Relaxed crystal structures

Na2S2O6 (P321), relaxed in r2SCAN:
{"group": "P321", "cell": {"a": 9.038, "c": 5.887}, "sites": [["Na", "3e", 0.6403, 0, 0], ["Na", "3f", 0.3065, 0, 0.5], ["S", "2c", 0, 0, 0.1815], ["S", "2d", "1/3", "2/3", 0.6755], ["S", "2d", "1/3", "2/3", 0.3108], ["O", "6g", 0.1797, 0.1063, 0.2428], ["O", "6g", 0.5622, 0.1533, 0.2639], ["O", "6g", 0.4859, 0.2396, 0.7502]]}

NaClO2 (C2/c), relaxed in r2SCAN:
{"group": "C2/c", "cell": {"a": 6.517, "b": 6.384, "c": 6.431, "beta": 118.31}, "sites": [["Na", "4e", 0, 0.1292, 0.25], ["Cl", "4e", 0, 0.6487, 0.25], ["O", "8f", 0.864, 0.7929, 0.3417]]}

CsNa2Pb2Cl7 (P4/mmm), relaxed in r2SCAN:
{"group": "P4/mmm", "cell": {"a": 5.668, "c": 11.511}, "sites": [["Cs", "1c", 0.5, 0.5, 0], ["Na", "2e", 0, 0.5, 0.5], ["Pb", "2g", 0, 0, 0.2406], ["Cl", "1a", 0, 0, 0], ["Cl", "4i", 0, 0.5, 0.2369], ["Cl", "1b", 0, 0, 0.5], ["Cl", "1d", 0.5, 0.5, 0.5]]}

CsNa2Pb2Cl7 (I4/mmm), relaxed in r2SCAN:
{"group": "I4/mmm", "cell": {"a": 5.704, "c": 22.878}, "sites": [["Cs", "2b", 0, 0, 0.5], ["Na", "4d", 0, 0.5, 0.25], ["Pb", "4e", 0, 0, 0.1233], ["Cl", "2a", 0, 0, 0], ["Cl", "8g", 0, 0.5, 0.1236], ["Cl", "4e", 0, 0, 0.2491]]}

CsNa2Pb2F7 (I4/mmm), relaxed in r2SCAN:
{"group": "I4/mmm", "cell": {"a": 4.742, "c": 20.701}, "sites": [["Cs", "2b", 0, 0, 0.5], ["Na", "4d", 0, 0.5, 0.25], ["Pb", "4e", 0, 0, 0.1224], ["F", "2a", 0, 0, 0], ["F", "8g", 0, 0.5, 0.138], ["F", "4e", 0, 0, 0.2362]]}

CsPbCl3 (Pm-3m), relaxed in r2SCAN:
{"group": "Pm-3m", "cell": {"a": 5.673}, "sites": [["Cs", "1b", 0.5, 0.5, 0.5], ["Pb", "1a", 0, 0, 0], ["Cl", "3d", 0.5, 0, 0]]}

CsNa2Pb2Cl7 (I4/mmm), relaxed in r2SCAN:
{"group": "I4/mmm", "cell": {"a": 5.686, "c": 46.026}, "sites": [["Cs", "4e", 0, 0, 0.377], ["Na", "4c", 0, 0.5, 0], ["Na", "4d", 0, 0.5, 0.25], ["Pb", "4e", 0, 0, 0.0652], ["Pb", "4e", 0, 0, 0.1869], ["Cl", "2a", 0, 0, 0], ["Cl", "2b", 0, 0, 0.5], ["Cl", "8g", 0, 0.5, 0.0661], ["Cl", "4e", 0, 0, 0.1249], ["Cl", "8g", 0, 0.5, 0.1877], ["Cl", "4e", 0, 0, 0.2489]]}

CsNa2Pb2Cl7 (I4/mmm), relaxed in PBEsol:
{"group": "I4/mmm", "cell": {"a": 5.641, "c": 45.722}, "sites": [["Cs", "4e", 0, 0, 0.3782], ["Na", "4c", 0, 0.5, 0], ["Na", "4d", 0, 0.5, 0.25], ["Pb", "4e", 0, 0, 0.0651], ["Pb", "4e", 0, 0, 0.1866], ["Cl", "2a", 0, 0, 0], ["Cl", "2b", 0, 0, 0.5], ["Cl", "8g", 0, 0.5, 0.0664], ["Cl", "4e", 0, 0, 0.1246], ["Cl", "8g", 0, 0.5, 0.1872], ["Cl", "4e", 0, 0, 0.2484]]}

NaAuF4 (I4/mcm), relaxed in r2SCAN:
{"group": "I4/mcm", "cell": {"a": 5.614, "c": 10.437}, "sites": [["Na", "4a", 0, 0, 0.25], ["Au", "4d", 0, 0.5, 0], ["F", "16l", 0.1736, 0.6736, 0.1305]]}

CsNa2Pb2Cl7 (I4/mmm), relaxed in r2SCAN:
{"group": "I4/mmm", "cell": {"a": 5.68, "c": 69.054}, "sites": [["Cs", "2b", 0, 0, 0.5], ["Cs", "4e", 0, 0, 0.335], ["Na", "8g", 0, 0.5, 0.0833], ["Na", "4d", 0, 0.5, 0.25], ["Pb", "4e", 0, 0, 0.0401], ["Pb", "4e", 0, 0, 0.1268], ["Pb", "4e", 0, 0, 0.2079], ["Cl", "2a", 0, 0, 0], ["Cl", "8g", 0, 0.5, 0.0397], ["Cl", "4e", 0, 0, 0.0832], ["Cl", "4e", 0, 0, 0.4163], ["Cl", "8g", 0, 0.5, 0.1274], ["Cl", "4e", 0, 0, 0.1665], ["Cl", "8g", 0, 0.5, 0.2083], ["Cl", "4e", 0, 0, 0.2492]]}

CsNa2Pb2Cl7 (I4/mmm), relaxed in PBEsol:
{"group": "I4/mmm", "cell": {"a": 5.635, "c": 68.579}, "sites": [["Cs", "2b", 0, 0, 0.5], ["Cs", "4e", 0, 0, 0.3358], ["Na", "8g", 0, 0.5, 0.0832], ["Na", "4d", 0, 0.5, 0.25], ["Pb", "4e", 0, 0, 0.04], ["Pb", "4e", 0, 0, 0.1267], ["Pb", "4e", 0, 0, 0.2076], ["Cl", "2a", 0, 0, 0], ["Cl", "8g", 0, 0.5, 0.0393], ["Cl", "4e", 0, 0, 0.083], ["Cl", "4e", 0, 0, 0.4163], ["Cl", "8g", 0, 0.5, 0.1277], ["Cl", "4e", 0, 0, 0.1662], ["Cl", "8g", 0, 0.5, 0.2081], ["Cl", "4e", 0, 0, 0.2489]]}
